Relaxed surfaces of PbSe2 (Pa-3)

Miller indices refer to the conventional cell with roughly a = 7.2 Å. A slab's termination, or an adsorbate's site, needn't be the most stable one. Unless it was free, the lattice is the bulk crystal's, which may come from another functional.

A (100) slab (8 Pb and 16 Se atoms), relaxed in r2SCAN+rVV10:
24
Lattice="7.1787 0 0 0 7.1787 0 0 0 26.5551" pbc="T T F"
Se 2.915 0.671 7.367
Se 0.674 4.261 7.367
Pb 3.565 3.587 7.822
Pb 0.024 7.177 7.822
Se 6.486 2.9 8.729
Se 4.282 6.489 8.729
Se 2.979 2.929 10.529
Se 0.611 6.518 10.529
Pb 3.583 0.01 11.436
Pb 0.006 3.599 11.436
Se 6.484 0.671 11.992
Se 4.284 4.261 11.992
Se 2.895 0.671 14.563
Se 0.695 4.261 14.563
Pb 7.173 0.01 15.119
Pb 3.595 3.599 15.119
Se 6.568 2.929 16.027
Se 4.2 6.518 16.027
Se 2.897 2.9 17.827
Se 0.693 6.489 17.827
Pb 7.155 3.587 18.733
Pb 3.613 7.177 18.733
Se 6.504 0.671 19.188
Se 4.264 4.261 19.188

A (201) slab (16 Pb and 32 Se atoms), relaxed in r2SCAN+rVV10:
48
Lattice="7.1787 0 0 0 16.0521 0 0 0 27.4905" pbc="T T F"
Se 0.739 4.917 7.521
Se 2.793 13.78 8.118
Pb 3.472 4.887 8.324
Pb 7.011 12.983 8.318
Se 4.161 11.923 8.601
Se 2.967 7.576 8.998
Se 0.646 0.825 9.266
Pb 3.523 0.131 9.546
Se 6.582 5.082 9.45
Pb 7.158 7.863 9.64
Se 6.446 15.129 10.077
Se 0.538 11.05 10.306
Se 4.333 8.408 10.763
Se 2.934 4.179 11.046
Pb 3.513 11.354 11.321
Pb 0.093 3.009 11.386
Se 4.307 2.36 11.691
Se 3.124 14.41 11.759
Se 6.392 11.531 12.207
Se 0.652 7.43 12.411
Pb 3.645 6.503 12.942
Pb 0.132 14.364 12.897
Se 6.51 5.574 13.065
Se 4.47 14.922 13.644
Se 0.88 1.131 13.846
Se 2.921 10.478 14.425
Pb 0.056 9.549 14.549
Pb 3.721 1.688 14.594
Se 4.241 8.623 15.08
Se 2.803 4.521 15.283
Se 6.713 1.643 15.732
Se 0.718 13.692 15.799
Pb 3.683 13.044 16.104
Pb 7.103 4.698 16.169
Se 6.523 11.873 16.444
Se 0.743 7.644 16.727
Se 4.128 5.002 17.184
Se 2.857 0.924 17.414
Pb 3.569 8.189 17.851
Pb 7.112 15.921 17.945
Se 2.992 10.97 18.04
Se 4.235 15.227 18.224
Se 6.557 8.476 18.493
Se 0.572 4.129 18.89
Pb 3.422 3.069 19.173
Pb 7.061 11.166 19.166
Se 6.383 2.272 19.373
Se 4.328 11.135 19.97

A (111) slab (12 Pb and 24 Se atoms), relaxed in r2SCAN+rVV10 with the first 12 atoms held:
36
Lattice="10.1523 0 0 5.0761 8.7921 0 0 0 27.7424" pbc="T T F"
Se 0 0 12.243
Se 8.581 3.838 13.032
Se 12.69 5.512 13.032
Se 9.186 8.234 13.032
Se 6.043 0.558 13.822
Se 2.538 3.28 13.822
Se 6.648 4.954 13.822
Se 0 0 14.611
Pb 5.076 2.931 15.499
Pb 10.152 2.931 15.499
Pb 7.614 7.327 15.499
Pb 12.69 7.327 15.499
Pb 0 0 7.762
Se 9.229 2.362 9.031
Se 13.645 6.812 9.031
Se 7.583 8.41 9.031
Se 11.209 3.465 9.637
Se 7.548 6.144 9.637
Se 11.699 7.975 9.637
Se 5.076 2.931 10.496
Pb 10.152 5.861 11.211
Pb 7.451 1.498 11.321
Pb 2.648 1.59 11.321
Pb 5.129 5.704 11.321
Se 10.152 5.861 16.177
Se 3.46 0.999 17.166
Se 7.557 2.497 17.166
Se 4.212 5.296 17.166
Se 7.369 0.314 18.061
Se 1.663 2.253 18.061
Se 6.196 6.225 18.061
Se 10.152 5.861 18.522
Pb 4.926 0.248 19.484
Pb 7.474 4.142 19.484
Pb 2.828 4.402 19.484
Se 5.076 2.931 20.347

A (511) slab (32 Pb and 64 Se atoms), relaxed in r2SCAN+rVV10 with the first 50 atoms held:
96
Lattice="10.1523 0 0 5.0761 26.3763 0 0 0 29.2878" pbc="T T F"
Se 2.538 12.35 12.144
Se 10.152 20.282 12.21
Pb 5.076 8.792 12.44
Pb 10.152 8.792 12.44
Se 6.648 11.42 12.407
Pb 7.614 21.98 12.44
Pb 12.69 21.98 12.44
Se 11.119 24.609 12.407
Se 3.505 6.164 12.473
Se 4.11 19.352 12.473
Se 7.614 5.234 12.736
Se 5.076 23.678 12.67
Se 7.614 7.466 13.525
Se 5.076 15.398 13.592
Pb 5.076 3.908 13.822
Pb 10.152 3.908 13.822
Se 1.571 6.536 13.788
Pb 7.614 17.096 13.822
Pb 12.69 17.096 13.822
Se 6.043 19.724 13.788
Se 8.581 1.279 13.855
Se 9.186 14.468 13.855
Se 2.538 0.349 14.118
Se 10.152 18.794 14.052
Se 2.538 2.581 14.907
Se 10.152 10.513 14.973
Se 6.648 1.651 15.17
Se 4.11 9.583 15.236
Pb 2.538 12.211 15.203
Pb 7.614 12.211 15.203
Se 11.119 14.84 15.17
Se 8.581 22.771 15.236
Pb 5.076 25.399 15.203
Pb 10.152 25.399 15.203
Se 5.076 13.909 15.433
Se 12.69 21.841 15.499
Se 12.69 24.073 16.289
Se 5.076 5.629 16.355
Se 9.186 4.698 16.618
Pb 2.538 7.327 16.585
Pb 7.614 7.327 16.585
Se 6.043 9.955 16.552
Se 3.505 17.887 16.618
Pb 5.076 20.515 16.585
Pb 10.152 20.515 16.585
Se 6.648 23.143 16.552
Se 10.152 9.025 16.815
Se 7.614 16.957 16.881
Se 10.152 0.744 17.736
Se 7.614 19.189 17.67
Se 7.736 25.201 7.523
Se 4.026 0.61 8.324
Pb 5.434 23.331 8.495
Se 12.762 20.042 8.798
Pb 9.951 24.141 8.804
Se 8.957 21.307 8.877
Se 13.005 22.283 9.505
Se 6.747 21.147 9.709
Pb 4.913 18.492 9.816
Pb 10.221 18.75 9.75
Se 3.406 16.019 9.924
Se 7.612 15.153 10.167
Se 5.653 24.966 10.768
Pb 3.005 1.05 10.936
Se 7.658 17.397 10.904
Se 8.635 11.092 11.186
Pb 10.036 13.712 11.19
Pb 5.139 13.813 11.174
Se 11.608 16.432 11.189
Pb 7.487 0.447 11.263
Se 5.456 2.238 11.377
Se 2.538 10.092 11.481
Se 8.897 24.655 11.451
Pb 2.567 2.528 17.819
Se 1.011 5.067 17.837
Se 8.848 13.432 17.826
Se 9.133 26.146 17.84
Pb 7.526 2.321 17.864
Pb 10.389 15.906 18.037
Se 5.078 4.069 18.114
Pb 5.272 15.841 18.188
Se 12.026 18.706 18.187
Se 10.055 22.357 18.802
Se 6.027 0.057 19.113
Pb 7.512 23.935 19.231
Pb 12.623 23.92 19.194
Se 4.268 21.202 19.408
Se 4.964 25.53 19.459
Se 7.479 13.994 19.631
Se 10.331 20.678 20.43
Se 5.289 17.426 20.45
Pb 7.73 19.029 20.524
Se 8.783 15.854 20.617
Se 6.3 21.507 20.57
Pb 13.159 19.017 20.745
Se 10.99 15.186 20.767
